Relaxed surfaces of NiPdSi2 (Pmc21)

Miller indices refer to the conventional cell with roughly a = 3.4 Å, b = 5.9 Å, c = 5.4 Å. A slab's termination, or an adsorbate's site, needn't be the most stable one. Unless it was free, the lattice is the bulk crystal's, which may come from another functional.

A (110) slab with H added as an adsorbate (HNi12Pd12Si24), relaxed in RPBE with the first 24 atoms held:
49
Lattice="5.4535 6.8816 0 -5.4535 6.8816 0 0 0 22.2599" pbc="T T F"
Si -0.963 3.073 6.119
Si -0.963 9.954 6.119
Si -1.831 6.746 6.16
Si 3.623 6.746 6.16
Pd -2.75 4.545 6.834
Pd 2.703 4.545 6.834
Ni -0.05 1.134 6.979
Ni -0.05 8.015 6.979
Pd -0.071 5.279 7.116
Pd -0.071 12.16 7.116
Ni -2.664 8.665 7.173
Ni 2.789 8.665 7.173
Si 0.968 3.097 7.75
Si 0.968 9.979 7.75
Si -3.746 6.741 7.881
Si 1.707 6.741 7.881
Si -1.051 1.639 8.947
Si -1.051 8.521 8.947
Si -1.79 5.287 8.977
Si 3.663 5.287 8.977
Ni -0.015 6.596 9.743
Ni -0.015 13.478 9.743
Pd -2.8 9.992 9.752
Pd 2.654 9.992 9.752
Pd -0.072 3.773 10.006
Ni -2.73 7.166 10.009
Ni 2.706 7.165 10.016
Pd -0.076 10.646 10.006
Si 0.949 1.603 10.752
Si -3.773 5.234 10.796
Si 1.673 5.246 10.818
Si 0.939 8.474 10.787
Si -1.036 7.026 11.889
Si 4.453 7.027 11.921
Si -1.781 3.789 12.005
Si -1.766 10.65 12.009
Ni 0.055 11.97 12.55
Ni 0.052 5.093 12.575
Pd -2.818 8.487 12.685
Pd 2.656 8.481 12.656
Ni -2.792 5.747 12.774
Ni 2.688 5.74 12.783
Pd -0.023 2.331 12.86
Pd -0.026 9.209 12.926
Si 1.756 3.796 13.622
Si 0.903 7.003 13.581
Si 1.738 10.716 13.626
Si -4.543 6.981 13.676
H -4.95 7 15.125

A (110) slab with S added as an adsorbate (Ni12Pd12SSi24), relaxed in RPBE with the first 24 atoms held:
49
Lattice="5.4535 6.8816 0 -5.4535 6.8816 0 0 0 22.2599" pbc="T T F"
Si -0.963 3.073 6.119
Si -0.963 9.954 6.119
Si -1.831 6.746 6.16
Si 3.623 6.746 6.16
Pd -2.75 4.545 6.834
Pd 2.703 4.545 6.834
Ni -0.05 1.134 6.979
Ni -0.05 8.015 6.979
Pd -0.071 5.279 7.116
Pd -0.071 12.16 7.116
Ni -2.664 8.665 7.173
Ni 2.789 8.665 7.173
Si 0.968 3.097 7.75
Si 0.968 9.979 7.75
Si -3.746 6.741 7.881
Si 1.707 6.741 7.881
Si -1.051 1.639 8.947
Si -1.051 8.521 8.947
Si -1.79 5.287 8.977
Si 3.663 5.287 8.977
Ni -0.015 6.596 9.743
Ni -0.015 13.478 9.743
Pd -2.8 9.992 9.752
Pd 2.654 9.992 9.752
Pd -0.077 3.753 9.975
Ni -2.743 7.183 10.003
Ni 2.701 7.174 10.014
Pd -0.071 10.661 9.975
Si 0.961 1.595 10.817
Si 1.697 5.231 10.767
Si -3.777 5.253 10.793
Si 0.905 8.498 10.793
Si -1.06 7.096 11.9
Si 4.491 7.064 11.862
Si -1.787 3.774 11.99
Si -1.725 10.611 12.029
Ni 0.003 5.135 12.39
Ni 0.077 11.967 12.547
Pd 2.64 8.475 12.616
Ni 2.797 5.761 12.69
Ni -2.788 5.765 12.762
Pd -2.806 8.532 12.804
Pd -0.046 2.339 12.961
Pd -0.008 9.161 13.032
Si 1.637 3.946 13.565
Si 0.962 6.859 13.606
Si -4.571 6.993 13.627
Si 1.765 10.695 13.619
S 2.119 5.515 15.069
